Relaxed surfaces of SiCu4S5 (I-4)

Miller indices refer to the conventional cell with roughly a = 8.2 Å, c = 5.2 Å. A slab's termination, or an adsorbate's site, needn't be the most stable one. Unless it was free, the lattice is the bulk crystal's, which may come from another functional.

A (101) slab (12 Cu, 15 S and 3 Si atoms), relaxed in r2SCAN with the first 12 atoms held:
30
Lattice="6.3302 0 0 1.0858 6.2364 0 0 0 27.0251" pbc="T T F"
S 3.169 0.595 11.136
Cu 3.201 4.814 11.479
S 1.072 5.226 12.186
Cu 6.347 3.216 12.367
S 4.251 3.575 12.986
Cu 3.21 1.628 13.169
S 1.042 1.875 13.901
Si 0 0 14.088
S 4.304 0.367 14.719
Cu 4.245 4.641 14.927
S 2.083 5.005 15.546
Cu 1.029 2.988 15.889
S 2.037 1.105 7.663
Cu 4.914 6.231 7.983
S 6.663 5.134 8.321
Cu 2.521 5.338 8.374
Cu 5.385 3.635 9.214
S 3.226 3.64 9.562
Si 2.112 1.796 9.682
Cu 5.266 0.049 10.306
S 6.439 2.067 10.384
S 5.228 3.372 16.549
Cu 4.227 1.356 16.832
S 2.104 1.73 17.376
Cu 2.091 6.04 17.64
S 5.181 0.029 18.367
Si 5.259 4.382 18.497
Cu 1.736 3.162 18.987
S 3.239 4.766 19.111
S 6.131 3.143 19.932

A (101) slab (24 Cu, 30 S and 6 Si atoms), relaxed in r2SCAN with the first 22 atoms held:
60
Lattice="6.3302 0 0 -2.1716 12.4727 0 0 0 27.3681" pbc="T T F"
Cu 4.206 3.908 11.479
Cu 3.12 10.145 11.479
S 4.247 6.077 12.186
S 3.161 12.313 12.186
Cu 3.171 0.535 12.367
Cu 2.085 6.771 12.367
S 3.165 2.662 12.986
S 2.079 8.898 12.986
Cu 1.069 3.353 13.169
Cu -0.017 9.589 13.169
S 0.94 5.531 13.901
S -0.146 11.767 13.901
Si 0 0 14.088
Si -1.086 6.236 14.088
S 0.014 2.059 14.719
S -1.072 8.295 14.719
Cu 4.215 2.85 14.927
Cu 3.129 9.087 14.927
S 4.202 5.042 15.546
S 3.116 11.279 15.546
Cu 2.034 5.735 15.889
Cu 0.948 11.971 15.889
S 0.261 4.429 7.666
S -0.871 10.261 7.718
Cu 5.519 2.618 8.063
S 5.147 0.578 8.388
Cu 4.549 4.927 8.387
S 4.2 7.075 8.379
Cu 3.523 10.961 8.36
Cu 3.424 1.594 9.2
Cu 2.377 7.749 9.24
S 3.056 3.753 9.503
S 1.988 9.898 9.534
Si -0.067 10.603 9.592
Si 1.023 4.47 9.666
S 2.095 0.199 10.317
Cu -0.069 0.989 10.349
S 0.988 6.487 10.384
Cu -1.195 7.268 10.38
S 0.047 3.19 11.096
S -1.037 9.435 11.15
S 3.162 1.661 16.617
S 2.059 7.909 16.565
Cu 1.02 2.377 16.761
Cu -0.113 8.504 16.842
S 0.978 4.492 17.382
S -0.096 10.681 17.4
Cu 5.206 5.186 17.636
Cu 4.088 11.361 17.583
S 6.122 1.135 18.19
S -1.25 7.333 18.375
Si 3.061 8.019 18.522
Si 4.109 1.839 18.567
Cu 2.338 5.053 19.004
Cu 1.309 11.171 19.012
Cu 1.473 0.087 19.092
S 4.186 3.854 19.195
S 3.175 10.051 19.204
S 1.965 6.955 19.943
S 3.302 0.643 20.14

A (110) slab (12 Cu, 15 S and 3 Si atoms), relaxed in r2SCAN with the first 14 atoms held:
30
Lattice="5.2434 0 0 2.6217 5.7618 0 0 0 30.7737" pbc="T T F"
S 3.933 2.881 11.612
Cu 5.196 1.153 12.18
S 6.485 5.182 12.832
Cu 2.669 3.449 13.34
S 1.38 1.661 13.912
Si 2.622 0 14.493
S 4.002 4.101 15.073
Cu 5.291 2.312 15.645
S 3.863 0.58 16.153
Cu 2.574 4.609 16.805
S 1.311 2.881 17.374
Cu 2.574 1.153 17.942
S 3.863 5.182 18.594
Cu 5.291 3.449 19.102
S 3.902 5.288 7.06
Cu 4.917 3.633 8.021
S 4.035 1.61 8.136
Si 0.07 0.002 8.67
S 6.677 4.067 9.336
Cu 2.704 2.252 9.847
S 1.254 0.565 10.428
Cu 5.221 4.598 11.02
S 3.989 1.666 19.68
Si 0.011 0.023 20.251
S 6.683 4.086 20.829
Cu 2.874 2.361 21.59
S 1.342 0.547 21.877
Cu 4.93 4.236 22.235
Cu 5.143 1.774 22.881
S 3.649 3.087 23.576

A (112) slab (20 Cu, 25 S and 5 Si atoms), relaxed in r2SCAN with the first 20 atoms held:
50
Lattice="6.3302 0 0 0 11.5235 0 0 0 27.3689" pbc="T T F"
S 4.251 2.881 11.322
Si 1.086 5.762 11.322
S 5.39 6.342 11.764
Cu 2.115 9.211 11.843
Cu 3.21 1.153 12.236
S 6.316 9.863 12.338
Cu 4.245 4.609 12.707
S 1.042 1.661 12.818
S 2.083 5.182 13.14
Cu 5.261 8.074 13.274
Si 0 0 13.708
S 3.165 8.643 13.708
S 4.304 0.58 14.151
Cu 1.029 3.449 14.229
Cu 2.125 6.914 14.623
S 5.231 4.101 14.724
Cu 3.159 10.371 15.094
S 6.287 7.423 15.205
S 0.997 10.943 15.526
Cu 4.176 2.312 15.66
S 2.071 10.134 7.343
S 3.219 1.696 7.986
Cu 3.807 9.147 8.086
Cu 1.486 8.536 8.724
Si 2.139 0.157 8.88
S 5.643 8.55 8.88
S 0.115 0.643 9.34
Cu 2.876 3.04 9.632
S 1.022 4.201 9.908
Cu 4.331 7.35 10.095
Cu 5.35 10.382 10.216
S 2.177 7.407 10.474
S 3.172 10.959 10.708
Cu 0.024 2.345 10.831
S 2.076 2.851 16.082
Si 5.299 5.733 16.105
S 3.266 6.329 16.536
Cu 0.041 9.186 16.736
Cu 0.998 1.16 17.066
Cu 1.777 4.782 17.077
S 4.217 9.896 17.068
S 5.179 1.69 17.588
Cu 2.902 8.221 17.624
S 6.092 5.055 17.972
Cu 0.885 6.861 18.247
Si 4.162 0.052 18.514
S 1.165 8.904 18.699
S 2.194 0.795 18.933
Cu 0.661 10.872 19.509
S 4.995 11.003 20.327

A (121) slab (16 Cu, 20 S and 4 Si atoms), relaxed in r2SCAN with the first 13 atoms held:
40
Lattice="6.3302 0 0 -3.0728 9.1895 0 0 0 26.0184" pbc="T T F"
Si 0 0 10.81
Cu 3.21 1.869 10.835
Cu 0.086 7.388 10.84
S 6.316 0.026 12.964
S 3.169 1.938 13.115
S 0.146 3.737 13.074
S 3.214 5.453 13.067
S 0.092 7.383 13.055
Cu 2.115 0.003 13.782
Cu 5.331 1.916 13.832
Si 2.172 3.718 13.803
Cu -0.948 5.587 13.828
Cu 2.189 7.365 13.77
S 2.018 3.783 6.971
S 2.112 7.174 7.02
S -0.941 5.503 7.054
S -1.13 9.178 7.078
Si 1.057 5.5 7.796
Cu -2.057 7.324 7.82
Cu 0.76 8.647 7.933
Cu 1.543 1.885 7.954
Cu 3.944 4.132 7.978
S 1.088 5.515 9.979
S 4.304 0.032 10.067
S 1.047 1.763 10.099
S 4.304 3.656 10.066
S -2.085 7.415 10.124
Cu 0.065 3.692 10.789
Cu 3.227 5.457 10.781
S 2.14 3.723 15.976
S 5.27 1.89 16.146
S -0.975 5.713 16.141
S 2.441 7.448 16.055
S -0.949 9.11 16.077
Cu 1.085 1.817 16.248
Cu 4.32 3.814 16.292
Cu 1.195 5.693 16.323
Cu 1.198 9.189 16.446
Si -1.961 7.434 17.101
S -1.999 7.479 19.071

A (110) slab (24 Cu, 30 S and 6 Si atoms), relaxed in r2SCAN with the first 32 atoms held:
60
Lattice="6.3302 0 0 1.987 9.5451 0 0 0 31.9937" pbc="T T F"
Cu 1.039 3.301 11.672
Cu 5.197 8.073 11.672
S 5.201 3.883 12.18
S 3.029 8.655 12.18
Cu 4.176 1.952 12.832
Cu 2.004 6.725 12.832
S 2.079 2.386 13.4
S 6.238 7.159 13.4
Cu 1.029 0.521 13.969
Cu 5.188 5.293 13.969
S 5.231 1.016 14.62
S 3.059 5.788 14.62
Cu 2.073 3.772 15.128
Cu 6.232 8.544 15.128
S 6.242 4.204 15.701
S 4.07 8.977 15.701
Si 5.244 2.386 16.281
Si 3.073 7.159 16.281
S 3.218 2.829 16.861
S 7.377 7.601 16.861
Cu 2.125 0.914 17.434
Cu 6.283 5.687 17.434
S 6.287 1.496 17.942
S 4.115 6.269 17.942
Cu 3.09 4.338 18.594
Cu 7.248 9.111 18.594
S 3.165 0 19.162
S 0.994 4.773 19.162
Cu 6.274 2.907 19.73
Cu 4.102 7.679 19.73
S 4.145 3.402 20.382
S 1.973 8.175 20.382
S 2.933 0.214 7.14
Cu 6.724 8.971 7.873
Cu 4.4 8.129 8.488
S 3.922 3.579 8.695
S 2.122 8.179 8.865
Cu 5.767 2.588 9.036
Cu 3.329 1.297 9.086
Cu 7.327 6.526 9.833
S 5.132 6.563 9.921
S 1.156 1.745 9.966
Si 0.035 0.015 10.54
Si 4.13 4.718 10.47
S 4.325 0.465 11.06
S 2.143 5.188 11.155
Cu 7.38 6.145 20.908
Cu 3.229 1.316 20.981
S 5.19 6.624 21.338
S 0.998 1.711 21.449
Si 4.213 4.853 21.984
Si 8.284 9.469 22.131
S 2.194 5.137 22.628
S 4.294 0.344 22.725
Cu 7.013 3.481 22.665
Cu 5.222 7.928 23.244
S 5.352 4.338 23.812
Cu 1.501 6.927 23.826
S 2.985 8.572 23.752
S 5.908 6.258 24.648
